Relaxed structures from a DFT study of these cases:
- MoCl5 adsorbed on a full inhibitor layer of pinacolborane (bound by HBpin + H* → BC6H12O2* + H2; 1.7 per nm²) on amorphous Si3N4 with 4.3 NH2 and 4.3 NH per nm²
- the reaction N-H* + MoCl5 → N-MoCl4* + HCl at a full inhibitor layer of pinacolborane (bound by HBpin + H* → BC6H12O2* + H2; 1.7 per nm²) on amorphous Si3N4 with 4.3 NH2 and 4.3 NH per nm²
- the reaction N-[C6H12BO2]* + MoCl5 → N-MoCl4* + [C6H12BO2]Cl at a full inhibitor layer of pinacolborane (bound by HBpin + H* → BC6H12O2* + H2; 1.7 per nm²) on amorphous Si3N4 with 4.3 NH2 and 4.3 NH per nm²
- MoCl5 adsorbed on a full inhibitor layer of pinacolborane (bound by HBpin + H* → BC6H12O2* + H2; 1.7 per nm²), less one molecule per cell, on amorphous Si3N4 with 4.3 NH2 and 4.3 NH per nm²
- the reaction N-H* + MoCl5 → N-MoCl4* + HCl at a full inhibitor layer of pinacolborane (bound by HBpin + H* → BC6H12O2* + H2; 1.7 per nm²), less one molecule per cell, on amorphous Si3N4 with 4.3 NH2 and 4.3 NH per nm²
- the reaction N-[C6H12BO2]* + MoCl5 → N-MoCl4* + [C6H12BO2]Cl at a full inhibitor layer of pinacolborane (bound by HBpin + H* → BC6H12O2* + H2; 1.7 per nm²), less one molecule per cell, on amorphous Si3N4 with 4.3 NH2 and 4.3 NH per nm²

They can include metastable forms and reference structures, such as a clean host or a free molecule. Learned potentials proposed many of the starting structures, and made any amorphous part.

A slab (B2C12Cl5H50MoN46O4Si31, net moment 1 μB), relaxed in r2SCAN+rVV10 with the first 39 atoms held:
151
Lattice="10.7284 0 0 0.5929 10.8538 0 0 0 27.5" pbc="T T F"
H 2.188 4.547 6
H 5.754 2.33 6.18
H 10.494 4.261 6.169
H 3.997 7.335 6.398
H 6.981 8.052 6.417
H 3.483 2.948 6.589
H 6.258 10.457 6.727
H 5.228 4.859 6.786
Si 1.007 4.577 6.898
H 1.956 8.568 7.009
H 10.335 1.802 7.178
N 3.734 6.919 7.282
Si 5.192 1.868 7.478
N 3.711 2.662 7.536
N 8.811 6.255 7.483
H 2.967 10.382 7.474
N 5.474 0.144 7.553
H 8.732 0.884 7.605
H 11.187 8.916 7.608
N 0.959 6.191 7.706
Si 7.428 7.49 7.714
N 8.138 0.096 7.828
Si 4.791 5.75 7.882
Si 2.231 7.385 7.867
N 10.335 8.554 8.019
N 1.193 3.546 8.275
Si 10.277 6.88 8.401
N 3.258 10.443 8.433
Si 10.619 2.415 8.501
N 6.178 6.616 8.522
Si 6.697 0.455 8.707
N 6.376 2.136 8.839
Si 2.889 3.427 8.774
Si 9.291 9.658 8.783
Si 8.696 4.95 8.914
N 7.897 8.588 8.904
N 9.094 3.269 8.985
N 3.942 4.813 9.137
N 2.371 7.853 9.543
Si 2.253 0.794 9.626
N 0.534 1.134 9.565
Si 3.48 9.265 9.617
Si 7.496 3.027 9.848
N 9.784 5.981 9.788
N 7.276 4.744 9.887
N 3.068 2.262 10.009
N 4.984 8.662 9.971
Si 6.638 8.955 10.003
Si 6.405 6.179 10.201
N 7.101 10.549 10.325
N 9.646 10.521 10.315
Si 3.888 5.077 10.822
N 3.395 10.528 10.814
Si 10.521 0.275 10.913
Si 1.927 7.039 11.072
N 4.976 6.277 11.161
N 6.893 7.645 11.156
N 2.267 5.34 11.28
N 7.772 2.479 11.467
Si 10.007 5.751 11.451
Si 8.413 10.365 11.503
N 4.617 3.805 11.639
Si 4.912 7.935 11.568
N 0.965 9.663 11.609
Si 3.624 2.466 11.652
N 10.486 4.121 11.799
N 11.089 7.063 11.751
N 4.713 1.27 12.222
N 3.04 7.934 12.211
N 10.469 1.357 12.286
Si 9.405 2.781 12.301
N 8.942 8.868 12.338
Si 4.357 10.717 12.259
Si 1.39 4.26 12.43
Si 10.617 8.573 12.434
N 8.691 6.056 12.504
Si 6.418 1.798 12.567
N 2.192 2.718 12.606
H 4.876 4.15 12.567
Si 7.896 7.543 12.568
N 5.258 9.298 12.591
N 7.351 0.401 12.865
Si 2.102 9.422 12.876
H 3.203 7.29 13.02
H 8.517 5.337 13.206
Si 1.251 1.42 13.282
N 2.934 10.849 13.314
H 5.531 9.165 13.556
H 7.885 10.724 13.723
N 6.176 2.77 13.941
N 9.005 3.278 13.899
H 6.197 6.798 13.944
N 0.855 8.762 13.893
N 1.238 4.863 14.023
N 6.968 7.512 14.031
H 6.709 3.606 14.126
H 0.75 5.737 14.173
H 5.238 2.851 14.314
Cl 4.417 5.794 14.297
H 9.819 3.619 14.407
H 8.456 2.672 14.495
H 2.101 4.859 14.559
N 0.773 1.64 14.909
H 10.58 1.313 15.162
B 0.918 8.474 15.29
Cl 8.278 9.726 15.637
O 2.916 2.43 15.818
Cl 4.885 8.784 15.812
Mo 6.936 7.95 15.921
B 1.679 1.848 15.989
O 2.051 8.762 16.015
O 10.649 7.911 16.054
H 5.103 1.132 16.212
Cl 7.556 5.808 16.391
H 2.011 6.115 16.504
H 5.294 3.561 16.598
H 3.563 6.824 16.931
H 3.824 0.21 17.021
C 4.45 1.099 17.087
C 3.594 2.354 17.11
H 3.893 4.498 17.092
C 2.522 6.744 17.235
O 1.4 1.527 17.3
C 4.451 3.587 17.29
C 1.895 8.119 17.315
H 10.864 10.221 17.444
H 1.549 4.139 17.529
C 11.073 8.056 17.455
H 10.79 5.932 17.754
H 5.076 1.02 17.977
H 9.424 9.33 17.993
C 10.51 9.356 18.009
C 2.39 2.238 18.101
H 2.48 6.254 18.207
C 10.555 6.874 18.246
H 4.853 3.625 18.305
Cl 6.937 8.318 18.272
H 3.662 8.89 18.27
H 2.279 10.002 18.276
C 1.765 3.58 18.439
H 9.474 6.947 18.361
C 2.577 8.961 18.37
H 0.826 3.409 18.968
H 10.821 9.482 19.047
H 2.419 4.18 19.073
H 3.113 0.489 19.179
H 11 6.869 19.244
C 2.692 1.471 19.372
H 2.313 8.604 19.368
H 1.775 1.35 19.952
H 3.403 2.035 19.979

A slab (B2C12Cl4H49MoN46O4Si31, net moment 1 μB), relaxed in r2SCAN+rVV10 with the first 39 atoms held:
149
Lattice="10.7284 0 0 0.5929 10.8538 0 0 0 27.5" pbc="T T F"
H 2.188 4.547 6
H 5.754 2.33 6.18
H 10.494 4.261 6.169
H 3.997 7.335 6.398
H 6.981 8.052 6.417
H 3.483 2.948 6.589
H 6.258 10.457 6.727
H 5.228 4.859 6.786
Si 1.007 4.577 6.898
H 1.956 8.568 7.009
H 10.335 1.802 7.178
N 3.734 6.919 7.282
Si 5.192 1.868 7.478
N 3.711 2.662 7.536
N 8.811 6.255 7.483
H 2.967 10.382 7.474
N 5.474 0.144 7.553
H 8.732 0.884 7.605
H 11.187 8.916 7.608
N 0.959 6.191 7.706
Si 7.428 7.49 7.714
N 8.138 0.096 7.828
Si 4.791 5.75 7.882
Si 2.231 7.385 7.867
N 10.335 8.554 8.019
N 1.193 3.546 8.275
Si 10.277 6.88 8.401
N 3.258 10.443 8.433
Si 10.619 2.415 8.501
N 6.178 6.616 8.522
Si 6.697 0.455 8.707
N 6.376 2.136 8.839
Si 2.889 3.427 8.774
Si 9.291 9.658 8.783
Si 8.696 4.95 8.914
N 7.897 8.588 8.904
N 9.094 3.269 8.985
N 3.942 4.813 9.137
N 2.371 7.853 9.543
Si 2.252 0.796 9.616
N 0.527 1.129 9.564
Si 3.481 9.263 9.631
Si 7.501 3.025 9.842
N 9.804 5.96 9.786
N 7.272 4.735 9.888
N 3.067 2.263 10
N 4.979 8.635 10.029
Si 6.644 8.908 10.036
Si 6.425 6.192 10.204
N 7.093 10.524 10.348
N 9.635 10.496 10.336
Si 3.912 5.104 10.827
N 3.415 10.56 10.805
Si 10.521 0.255 10.912
N 7.087 7.562 11.043
Si 1.949 7.07 11.105
N 2.288 5.35 11.278
N 5.019 6.29 11.254
Si 10.048 5.735 11.446
N 7.797 2.458 11.461
Si 8.404 10.338 11.528
Si 3.648 2.45 11.626
N 4.625 3.798 11.6
Si 4.669 7.946 11.626
N 0.949 9.661 11.62
N 10.534 4.106 11.809
N 11.096 7.063 11.764
N 3.018 7.992 12.148
N 4.742 1.265 12.226
N 10.494 1.344 12.286
Si 9.447 2.767 12.286
Si 4.378 10.705 12.252
Si 1.451 4.255 12.415
N 8.913 8.855 12.437
H 5.077 4.02 12.482
N 8.747 6.007 12.525
Si 7.91 7.469 12.504
Si 10.606 8.572 12.452
Si 6.452 1.782 12.553
N 2.225 2.697 12.595
N 5.286 9.264 12.603
N 7.39 0.402 12.911
Si 2.133 9.359 12.85
Si 1.287 1.391 13.252
H 8.61 5.311 13.251
N 2.951 10.811 13.312
H 6.095 6.486 13.364
H 5.432 9.131 13.597
H 7.836 10.679 13.73
N 6.174 2.867 13.84
N 6.766 7.121 13.822
N 9.042 3.228 13.906
N 0.86 8.76 13.889
N 1.405 4.898 14.011
H 1.283 5.894 14.138
H 6.883 3.477 14.216
H 5.319 2.815 14.375
H 9.854 3.616 14.383
H 8.633 2.511 14.492
H 2.089 4.527 14.659
N 0.837 1.706 14.884
Cl 4.339 6.399 15.127
H 10.661 1.359 15.169
B 0.738 8.658 15.291
Mo 6.413 7.114 15.712
O 3.003 2.517 15.756
Cl 7.018 9.3 15.754
B 1.749 1.956 15.943
O 10.278 8.405 15.955
H 5.071 1.016 16.061
O 1.807 8.83 16.147
Cl 7.855 5.492 16.227
H 5.506 3.395 16.513
H 3.713 0.174 16.817
C 4.42 0.998 16.937
H 1.134 6.368 16.886
C 3.704 2.338 17.028
H 10.848 10.825 17.001
H 4.222 4.442 17.135
C 4.691 3.465 17.236
O 1.468 1.696 17.269
H 9.154 10.344 17.266
C 10.534 8.708 17.358
H 1.858 4.302 17.456
H 2.731 6.819 17.513
C 1.338 8.44 17.467
C 1.658 6.965 17.636
C 10.186 10.175 17.575
H 5.038 0.807 17.816
Cl 5.626 7.377 17.931
C 2.524 2.334 18.043
H 9.803 6.773 17.996
H 8.623 8.085 18.125
H 5.133 3.396 18.232
C 9.677 7.826 18.238
H 1.933 10.332 18.291
C 2.03 3.734 18.37
H 3.12 9.029 18.486
C 2.055 9.273 18.502
H 1.372 6.606 18.626
H 10.28 10.452 18.627
H 1.084 3.658 18.909
H 2.741 4.283 18.989
H 3.113 0.537 19.117
C 2.791 1.556 19.314
H 9.944 7.976 19.287
H 1.672 9.059 19.503
H 1.885 1.522 19.921
H 3.567 2.059 19.895

A slab (B2C12H50N46O4Si31), relaxed in r2SCAN+rVV10 with the first 39 atoms held:
145
Lattice="10.7284 0 0 0.5929 10.8538 0 0 0 27.5" pbc="T T F"
H 2.188 4.547 6
H 5.754 2.33 6.18
H 10.494 4.261 6.169
H 3.997 7.335 6.398
H 6.981 8.052 6.417
H 3.483 2.948 6.589
H 6.258 10.457 6.727
H 5.228 4.859 6.786
Si 1.007 4.577 6.898
H 1.956 8.568 7.009
H 10.335 1.802 7.178
N 3.734 6.919 7.282
Si 5.192 1.868 7.478
N 3.711 2.662 7.536
N 8.811 6.255 7.483
H 2.967 10.382 7.474
N 5.474 0.144 7.553
H 8.732 0.884 7.605
H 11.187 8.916 7.608
N 0.959 6.191 7.706
Si 7.428 7.49 7.714
N 8.138 0.096 7.828
Si 4.791 5.75 7.882
Si 2.231 7.385 7.867
N 10.335 8.554 8.019
N 1.193 3.546 8.275
Si 10.277 6.88 8.401
N 3.258 10.443 8.433
Si 10.619 2.415 8.501
N 6.178 6.616 8.522
Si 6.697 0.455 8.707
N 6.376 2.136 8.839
Si 2.889 3.427 8.774
Si 9.291 9.658 8.783
Si 8.696 4.95 8.914
N 7.897 8.588 8.904
N 9.094 3.269 8.985
N 3.942 4.813 9.137
N 2.371 7.853 9.543
Si 2.269 0.796 9.618
N 0.547 1.143 9.559
Si 3.486 9.26 9.63
Si 7.496 3.029 9.842
N 9.796 5.966 9.785
N 7.274 4.74 9.893
N 3.079 2.265 10.003
N 4.979 8.622 9.998
Si 6.637 8.919 10.039
Si 6.422 6.199 10.219
N 7.099 10.534 10.341
N 9.646 10.54 10.306
Si 3.916 5.091 10.822
N 3.436 10.559 10.807
Si 10.53 0.273 10.887
Si 1.97 7.059 11.096
N 7.019 7.596 11.111
N 5.01 6.276 11.249
N 2.292 5.335 11.273
Si 10.032 5.747 11.444
N 7.784 2.46 11.466
Si 8.425 10.355 11.499
Si 3.648 2.446 11.633
N 4.633 3.788 11.605
Si 4.712 7.939 11.617
N 0.981 9.676 11.57
N 0.386 7.054 11.746
N 10.521 4.117 11.817
N 3.036 7.987 12.138
N 4.738 1.266 12.248
N 10.478 1.351 12.271
Si 9.432 2.778 12.283
N 8.966 8.873 12.33
Si 4.381 10.7 12.269
Si 1.443 4.258 12.404
Si 10.632 8.583 12.366
H 5.085 4.042 12.475
N 8.716 6.03 12.501
Si 7.926 7.525 12.545
Si 6.447 1.77 12.556
N 2.216 2.7 12.594
N 5.256 9.271 12.601
Si 2.15 9.362 12.818
N 7.388 0.387 12.9
Si 1.268 1.39 13.228
H 8.626 5.364 13.261
N 2.934 10.823 13.308
H 5.813 9.133 13.439
H 7.862 10.659 13.718
N 0.855 8.769 13.837
N 6.192 2.804 13.895
N 9.027 3.244 13.907
N 1.408 4.911 14.005
H 1.323 5.917 14.094
N 7.119 7.722 14.069
H 6.849 3.514 14.179
H 5.283 2.847 14.328
H 9.851 3.602 14.386
H 6.48 6.992 14.361
H 8.593 2.536 14.487
H 2.127 4.558 14.624
H 7.81 7.869 14.802
N 0.778 1.689 14.857
H 10.587 1.353 15.104
B 0.51 8.651 15.186
O 9.939 8.344 15.601
O 2.938 2.434 15.774
B 1.668 1.896 15.93
H 5.011 0.918 16.055
O 1.365 8.825 16.26
H 5.443 3.258 16.564
H 8.487 10.164 16.711
H 3.634 0.062 16.764
H 0.663 6.302 16.77
H 10.168 10.722 16.841
C 4.345 0.877 16.92
C 3.623 2.215 17.035
C 9.895 8.579 17.029
H 4.138 4.315 17.134
C 9.433 10.018 17.237
O 1.368 1.612 17.25
C 4.612 3.342 17.266
H 7.899 7.847 17.33
H 9.136 6.58 17.354
C 0.659 8.368 17.436
H 1.817 4.204 17.579
C 1.008 6.896 17.62
H 2.094 6.804 17.683
C 8.915 7.605 17.652
H 4.944 0.667 17.808
C 2.434 2.184 18.048
H 5.024 3.287 18.276
H 9.28 10.242 18.294
H 1.041 10.251 18.422
C 1.976 3.578 18.458
H 0.573 6.485 18.533
C 1.111 9.185 18.628
H 8.944 7.67 18.742
H 2.154 8.95 18.853
H 2.871 0.283 18.981
H 1.027 3.492 18.989
H 2.697 4.07 19.112
C 2.666 1.313 19.265
H 0.513 8.944 19.511
H 1.778 1.324 19.9
H 3.508 1.692 19.85

A slab (B2C12Cl5H50MoN46O4Si31, net moment 1 μB), relaxed in r2SCAN+rVV10 with the first 39 atoms held:
151
Lattice="10.7284 0 0 0.5929 10.8538 0 0 0 27.5" pbc="T T F"
H 2.188 4.547 6
H 5.754 2.33 6.18
H 10.494 4.261 6.169
H 3.997 7.335 6.398
H 6.981 8.052 6.417
H 3.483 2.948 6.589
H 6.258 10.457 6.727
H 5.228 4.859 6.786
Si 1.007 4.577 6.898
H 1.956 8.568 7.009
H 10.335 1.802 7.178
N 3.734 6.919 7.282
Si 5.192 1.868 7.478
N 3.711 2.662 7.536
N 8.811 6.255 7.483
H 2.967 10.382 7.474
N 5.474 0.144 7.553
H 8.732 0.884 7.605
H 11.187 8.916 7.608
N 0.959 6.191 7.706
Si 7.428 7.49 7.714
N 8.138 0.096 7.828
Si 4.791 5.75 7.882
Si 2.231 7.385 7.867
N 10.335 8.554 8.019
N 1.193 3.546 8.275
Si 10.277 6.88 8.401
N 3.258 10.443 8.433
Si 10.619 2.415 8.501
N 6.178 6.616 8.522
Si 6.697 0.455 8.707
N 6.376 2.136 8.839
Si 2.889 3.427 8.774
Si 9.291 9.658 8.783
Si 8.696 4.95 8.914
N 7.897 8.588 8.904
N 9.094 3.269 8.985
N 3.942 4.813 9.137
N 2.371 7.853 9.543
Si 2.264 0.793 9.62
N 0.54 1.139 9.571
Si 3.485 9.254 9.627
Si 7.498 3.03 9.836
N 9.792 5.975 9.779
N 7.271 4.742 9.883
N 3.071 2.263 10.005
N 4.983 8.62 9.991
Si 6.641 8.92 10.039
Si 6.428 6.201 10.222
N 7.102 10.532 10.342
N 9.644 10.519 10.316
Si 3.924 5.088 10.829
N 3.441 10.554 10.808
Si 10.525 0.256 10.898
Si 1.972 7.058 11.105
N 7.025 7.601 11.114
N 5.014 6.28 11.242
N 2.303 5.336 11.289
Si 10.033 5.745 11.43
N 7.797 2.468 11.453
Si 8.422 10.325 11.513
Si 3.657 2.448 11.63
N 4.637 3.789 11.608
Si 4.716 7.939 11.618
N 0.978 9.671 11.593
N 10.524 4.105 11.749
N 0.387 7.046 11.752
N 3.044 7.994 12.131
N 4.746 1.271 12.242
N 10.486 1.351 12.288
Si 9.437 2.788 12.259
Si 4.398 10.707 12.263
Si 1.421 4.246 12.378
Si 10.649 8.568 12.413
N 8.979 8.857 12.367
Si 6.461 1.783 12.547
H 5.094 3.99 12.496
N 8.715 6.007 12.481
N 2.218 2.7 12.595
Si 7.935 7.505 12.552
N 5.251 9.27 12.601
Si 2.16 9.363 12.825
N 7.339 0.361 12.874
Si 1.27 1.385 13.218
H 8.612 5.337 13.237
N 2.937 10.838 13.3
H 5.878 9.135 13.388
N 6.223 2.907 13.807
H 8.034 10.788 13.781
N 9.084 3.278 13.872
N 0.904 8.77 13.86
N 1.251 4.808 13.994
N 7.086 7.659 14.049
H 7 3.476 14.113
H 0.832 5.712 14.181
H 9.882 3.731 14.313
H 6.456 6.912 14.318
H 8.678 2.599 14.501
H 5.641 2.612 14.582
H 2.017 4.637 14.63
H 7.718 7.842 14.822
N 1.01 1.739 14.946
B 0.746 8.331 15.19
H 1.923 2.082 15.261
H 6.01 10.029 15.269
Cl 9.286 0.131 15.471
O 10.445 7.469 15.529
H 3.812 10.845 15.815
H 2.191 6.136 15.897
O 1.571 8.627 16.26
C 6.364 10.082 16.298
H 7.427 10.316 16.296
O 5.201 1.574 16.42
Mo 10.689 1.644 16.526
H 10.731 5.127 16.568
H 6.217 9.096 16.746
C 2.303 6.472 16.926
C 4.071 10.831 16.876
C 4.955 0.26 17.04
Cl 8.879 2.915 17.044
H 9.103 5.671 16.989
H 3.312 6.874 17.032
C 10.549 7.231 16.961
Cl 5.258 4.208 17.125
C 10.164 5.798 17.208
C 1.316 7.583 17.249
H 8.58 8.013 17.222
H 3.804 9.846 17.259
H 2.885 0.724 17.401
B 5.216 2.475 17.439
Cl 1.53 3.104 17.515
H 9.847 9.211 17.529
H 2.198 5.619 17.591
C 9.57 8.165 17.657
H 7.493 0.702 18.041
H 10.334 5.507 18.247
Cl 0.289 0.319 18.312
C 5.387 0.505 18.53
O 5.207 1.954 18.686
H 9.506 7.942 18.724
C 1.579 8.043 18.669
H 2.586 8.455 18.746
C 6.857 0.218 18.784
H 7.646 9.999 18.762
H 0.874 8.788 19.02
H 1.523 7.177 19.331
H 5.161 9.581 19.422
H 3.477 0.125 19.48
C 5.109 10.664 19.556
H 7.129 0.601 19.768
H 4.878 0.046 20.557

A slab (BC6Cl4H38MoN46O2Si31, net moment 1 μB), relaxed in r2SCAN+rVV10 with the first 39 atoms held:
129
Lattice="10.7284 0 0 0.5929 10.8538 0 0 0 27.5" pbc="T T F"
H 2.188 4.547 6
H 5.754 2.33 6.18
H 10.494 4.261 6.169
H 3.997 7.335 6.398
H 6.981 8.052 6.417
H 3.483 2.948 6.589
H 6.258 10.457 6.727
H 5.228 4.859 6.786
Si 1.007 4.577 6.898
H 1.956 8.568 7.009
H 10.335 1.802 7.178
N 3.734 6.919 7.282
Si 5.192 1.868 7.478
N 3.711 2.662 7.536
N 8.811 6.255 7.483
H 2.967 10.382 7.474
N 5.474 0.144 7.553
H 8.732 0.884 7.605
H 11.187 8.916 7.608
N 0.959 6.191 7.706
Si 7.428 7.49 7.714
N 8.138 0.096 7.828
Si 4.791 5.75 7.882
Si 2.231 7.385 7.867
N 10.335 8.554 8.019
N 1.193 3.546 8.275
Si 10.277 6.88 8.401
N 3.258 10.443 8.433
Si 10.619 2.415 8.501
N 6.178 6.616 8.522
Si 6.697 0.455 8.707
N 6.376 2.136 8.839
Si 2.889 3.427 8.774
Si 9.291 9.658 8.783
Si 8.696 4.95 8.914
N 7.897 8.588 8.904
N 9.094 3.269 8.985
N 3.942 4.813 9.137
N 2.371 7.853 9.543
Si 2.268 0.794 9.614
N 0.546 1.142 9.568
Si 3.482 9.263 9.637
Si 7.496 3.029 9.844
N 9.799 5.962 9.782
N 7.274 4.743 9.892
N 3.107 2.247 9.971
N 4.978 8.635 10.007
Si 6.638 8.923 10.04
Si 6.425 6.204 10.221
N 7.108 10.534 10.345
N 9.65 10.518 10.314
Si 3.932 5.093 10.824
N 3.419 10.564 10.82
Si 10.533 0.252 10.894
Si 1.963 7.07 11.104
N 7.021 7.603 11.111
N 5.01 6.289 11.248
N 2.306 5.344 11.283
Si 10.014 5.75 11.442
N 7.793 2.458 11.465
Si 8.428 10.337 11.513
Si 3.696 2.441 11.583
N 4.663 3.79 11.582
Si 4.707 7.949 11.625
N 0.966 9.671 11.621
N 11.104 7.044 11.746
N 10.499 4.117 11.823
N 3.033 7.994 12.143
N 4.747 1.261 12.24
N 10.493 1.351 12.269
Si 9.423 2.76 12.291
Si 1.435 4.235 12.326
Si 4.371 10.708 12.282
Si 10.63 8.562 12.415
N 8.963 8.86 12.36
N 2.231 2.698 12.48
H 5.127 3.988 12.468
N 8.691 6.016 12.488
Si 6.459 1.77 12.572
Si 7.911 7.518 12.557
N 5.239 9.278 12.618
N 7.397 0.382 12.902
Si 2.132 9.346 12.865
Si 1.299 1.412 13.154
H 8.587 5.371 13.26
N 2.904 10.84 13.332
H 5.787 9.136 13.462
N 6.19 2.882 13.834
H 7.937 10.695 13.754
N 9.047 3.141 13.94
N 0.869 8.712 13.873
N 1.362 4.742 14.004
N 7.071 7.68 14.059
H 6.989 3.351 14.239
H 0.776 5.545 14.223
H 6.413 6.956 14.321
H 9.753 3.706 14.394
H 2.269 4.881 14.442
H 8.842 2.352 14.545
H 5.445 2.699 14.496
H 1.031 3.142 14.706
N 1.018 2.068 14.773
H 7.717 7.822 14.829
B 0.694 8.037 15.105
O 10.284 7.272 15.346
O 1.575 8.017 16.146
Cl 3.576 2.734 16.254
H 10.54 4.801 16.342
Mo 1.576 1.429 16.398
H 8.854 5.339 16.457
H 1.879 5.351 16.471
Cl 10.317 0.176 16.644
C 10.274 6.916 16.76
Cl 3.41 10.449 16.798
C 9.857 5.462 16.874
H 8.25 7.582 17.002
C 1.034 7.218 17.228
H 9.45 8.856 17.284
C 1.914 5.986 17.353
C 9.231 7.799 17.431
H 2.946 6.311 17.494
H 9.831 5.143 17.917
Cl 1.001 2.616 18.227
H 1.629 5.377 18.21
H 0.634 8.987 18.426
H 9.173 7.6 18.501
C 1.132 8.025 18.512
H 2.184 8.208 18.735
H 0.702 7.469 19.347

A molecule (BC6ClH12O2), relaxed in r2SCAN+rVV10:
22
BC6ClH12O2
B 0.178 2.126 -0.575
O -0.185 1.738 0.677
C 0.049 0.294 0.73
C 1.437 0.104 1.323
C -1.005 -0.334 1.616
C -0.033 -0.108 -0.781
C -1.457 -0.352 -1.256
C 0.873 -1.249 -1.188
O 0.424 1.112 -1.448
H 2.202 0.551 0.687
H 1.668 -0.953 1.457
H 1.472 0.593 2.296
H -0.874 0.013 2.641
H -2.01 -0.07 1.292
H -0.908 -1.421 1.609
H -1.855 -1.284 -0.853
H -2.117 0.466 -0.961
H -1.458 -0.417 -2.344
H 0.754 -1.446 -2.254
H 1.919 -1.018 -0.998
H 0.609 -2.157 -0.643
Cl 0.318 3.811 -1.031

A slab (BC6Cl5H39MoN46O2Si31, net moment 1 μB), relaxed in r2SCAN+rVV10 with the first 39 atoms held:
131
Lattice="10.7284 0 0 0.5929 10.8538 0 0 0 27.5" pbc="T T F"
H 2.188 4.547 6
H 5.754 2.33 6.18
H 10.494 4.261 6.169
H 3.997 7.335 6.398
H 6.981 8.052 6.417
H 3.483 2.948 6.589
H 6.258 10.457 6.727
H 5.228 4.859 6.786
Si 1.007 4.577 6.898
H 1.956 8.568 7.009
H 10.335 1.802 7.178
N 3.734 6.919 7.282
Si 5.192 1.868 7.478
N 3.711 2.662 7.536
N 8.811 6.255 7.483
H 2.967 10.382 7.474
N 5.474 0.144 7.553
H 8.732 0.884 7.605
H 11.187 8.916 7.608
N 0.959 6.191 7.706
Si 7.428 7.49 7.714
N 8.138 0.096 7.828
Si 4.791 5.75 7.882
Si 2.231 7.385 7.867
N 10.335 8.554 8.019
N 1.193 3.546 8.275
Si 10.277 6.88 8.401
N 3.258 10.443 8.433
Si 10.619 2.415 8.501
N 6.178 6.616 8.522
Si 6.697 0.455 8.707
N 6.376 2.136 8.839
Si 2.889 3.427 8.774
Si 9.291 9.658 8.783
Si 8.696 4.95 8.914
N 7.897 8.588 8.904
N 9.094 3.269 8.985
N 3.942 4.813 9.137
N 2.371 7.853 9.543
Si 2.274 0.801 9.618
N 0.554 1.146 9.562
Si 3.48 9.254 9.626
Si 7.491 3.03 9.841
N 9.791 5.968 9.784
N 7.266 4.741 9.88
N 3.09 2.27 10.006
N 4.983 8.624 9.988
Si 6.646 8.919 10.047
Si 6.426 6.201 10.226
N 7.105 10.534 10.344
N 9.65 10.54 10.302
Si 3.904 5.1 10.815
N 3.461 10.557 10.803
Si 10.53 0.278 10.895
Si 1.965 7.062 11.098
N 7.021 7.594 11.114
N 5.003 6.282 11.238
N 2.284 5.34 11.256
Si 10.029 5.747 11.446
N 7.758 2.47 11.469
Si 8.437 10.34 11.503
Si 3.636 2.457 11.646
N 4.627 3.809 11.639
Si 4.707 7.943 11.622
N 0.986 9.682 11.573
N 11.11 7.057 11.739
N 10.524 4.119 11.806
N 3.036 7.992 12.133
N 4.743 1.279 12.228
N 10.467 1.357 12.268
Si 9.437 2.787 12.291
N 8.971 8.865 12.321
Si 4.39 10.704 12.281
Si 1.444 4.268 12.409
Si 10.637 8.586 12.376
Si 6.45 1.726 12.538
H 4.939 4.179 12.526
N 8.698 6.016 12.487
N 2.208 2.701 12.595
Si 7.928 7.522 12.559
N 5.265 9.272 12.585
Si 2.144 9.361 12.834
N 7.394 0.369 12.894
Si 1.247 1.402 13.258
H 8.656 5.396 13.289
N 2.93 10.834 13.284
H 5.828 9.122 13.42
N 0.855 8.772 13.836
H 7.971 10.711 13.765
N 9.022 3.254 13.903
N 6.264 2.719 14.015
H 5.386 3.233 14.015
N 1.45 4.978 13.966
H 7.043 3.388 14.073
H 1.492 5.983 14.061
N 7.123 7.729 14.067
H 9.814 3.719 14.344
H 6.537 6.988 14.432
H 8.755 2.504 14.536
H 1.987 4.519 14.689
N 0.751 1.759 14.844
H 7.771 8.026 14.793
H 10.623 1.349 15.188
B 0.558 8.409 15.167
Cl 5.073 0.133 15.367
H 1.468 1.729 15.557
O 9.987 8.156 15.578
Cl 3.841 3.103 15.979
Mo 5.952 2.058 16.233
H 10.927 5.723 16.198
H 9.164 5.795 16.211
O 1.482 8.258 16.171
Cl 8.075 1.014 16.262
Cl 6.917 4.131 16.562
C 10.062 6.078 16.761
C 10.079 7.591 16.92
H 7.97 7.608 17.321
H 10.806 10.209 17.335
C 0.732 8.143 17.413
H 10.038 5.573 17.728
C 8.881 8.058 17.723
H 8.774 9.141 17.693
H 1.698 6.262 17.879
C 0.637 9.546 17.997
H 1.645 9.945 18.114
C 1.485 7.22 18.348
Cl 5.604 1.633 18.427
H 2.432 7.682 18.63
H 8.97 7.736 18.762
H 10.877 9.543 18.972
H 0.908 7.045 19.258
